Crystal record: Au2SiS2Se (Imm2)

This crystal was built from Cu2SiS2Se (Imm2; itself a constructed crystal) by replacing Cu by Au.

How was it computed?
Structure relaxed by PBEsol in the program VASP. Also run on that structure: the hybrid HSE06 (VASP). Relaxed separately: the machine-learned potential PET-OMAD-S and r2SCAN (VASP).

Computing times, on virtual CPUs of a shared AMD EPYC server
Method | k-points | One run
PBEsol (VASP) | 10×10×10 | 3.3 min on 2 CPUs
TASK (VASP) | 10×10×10 | 5.2 min on 6 CPUs
r2SCAN (VASP) | 10×10×10 | 3.4 min on 16 CPUs
HSE06 (VASP) | 10×10×10 | 1.8 h on 16 CPUs
PET-OMAD-S | n/a | under 1 s on 1 CPU
One run is the wall time to compute the 6-atom cell from scratch, at fixed geometry with those k-points, plus any analysis of its bands, orbitals and charges, which differs between methods. HSE06 (VASP) takes its exact exchange from every second k-point along each axis.

A machine-learned potential finds that this structure, once disturbed, distorts and gains at least 60 meV per atom. The formation energy's elemental references include the S8 molecule. HSE06 tends to make a metal's bands too wide and its moments too large, so a GGA is often nearer to measurement. The density of states is a broadened average over interpolated bands, and can be 20% or more from the value at the Fermi level itself. A review of the runs doubts the volume per atom, band gap and density of states from r2SCAN (VASP), as this method may have relaxed the cell to another structure than the given one.

Where are the atoms?
{"space_group": "Imm2 (No. 44)", "abc_angstrom": [4.018, 11.249, 5.728], "angles": [90, 90, 90], "sites": [["Si", "2a", 0, 0, 0.0602], ["S", "4d", 0, 0.16, 0.2596], ["Au", "4d", 0, 0.3295, 0.9848], ["Se", "2b", 0, 0.5, 0.3225]]}

What is known of its stability?
At 0 K, PET-OMAD-S finds a vibration that is very soft or unstable.

What does the calculation predict?
Property | Method and value
Formation energy (eV/atom) | PBEsol gives −0.129, PET-OMAD-S gives −0.119
Volume per atom (Å³) | PBEsol gives 21.58, PET-OMAD-S gives 21.49, r2SCAN gives 22.84
Bulk modulus (GPa) | PET-OMAD-S gives 72
Density of states at E_F (states/eV per atom) | PBEsol gives 0.12, HSE06 gives 0.05, r2SCAN gives 0.03

It has no band gap in PBEsol, and the states at the Fermi level are mainly Au d and S p. It has none in HSE06 either.